Relaxed structures from a DFT study of perovskite SrTiO3; (110) film at +1% biaxial strain

They can include metastable forms, forms that only their symmetry keeps from distorting, and reference structures, such as a clean host or a free molecule. Many lattices were held, and may come from another functional. Learned potentials proposed many of the starting structures, and made any amorphous part.

A crystal, started in the perovskite structure (12 O, 4 Sr and 4 Ti atoms), loosely relaxed in PBEsol while clamped as a (110) film:
20
Lattice="3.8984 -0.0314 -3.9304 3.8984 -0.0314 3.9329 0.0666 -7.8006 -0.0025" pbc="T T T"
O 3.941 -2.172 -1.985
O 2.142 -0.039 -1.967
O 3.973 -5.743 -1.871
O 5.71 -0.069 -1.888
Sr 3.936 -7.797 -0.025
Sr 7.831 -7.83 -0.023
O 1.968 -5.926 0.037
O 5.98 -5.883 0.039
Sr 3.899 -3.898 -0.023
Sr 7.801 -3.928 -0.023
O 5.833 -2.057 0.04
O 2.048 -1.951 0.039
O 3.974 -6.072 1.946
Ti 5.857 -5.858 1.926
Ti 1.962 -5.821 1.925
Ti 5.827 -1.952 1.928
Ti 1.925 -1.926 1.926
O 5.744 -3.969 2.042
O 2.175 -3.939 1.964
O 3.939 -1.843 2.062

A crystal, started in the perovskite structure (SrTiO3), relaxed in PBEsol while clamped as a (110) film:
{"group": "Cc", "cell": {"a": 9.576, "b": 5.56, "c": 5.467, "beta": 124.8}, "sites": [["O", "4a", 0.0157, 0.4887, 0.0208], ["O", "4a", 0.2518, 0.2216, 0.9964], ["O", "4a", 0.4874, 0.488, 0.969], ["Sr", "4a", 0.2413, 0.2499, 0.495], ["Ti", "4a", 0.4892, 0.2494, 0.2445]]}
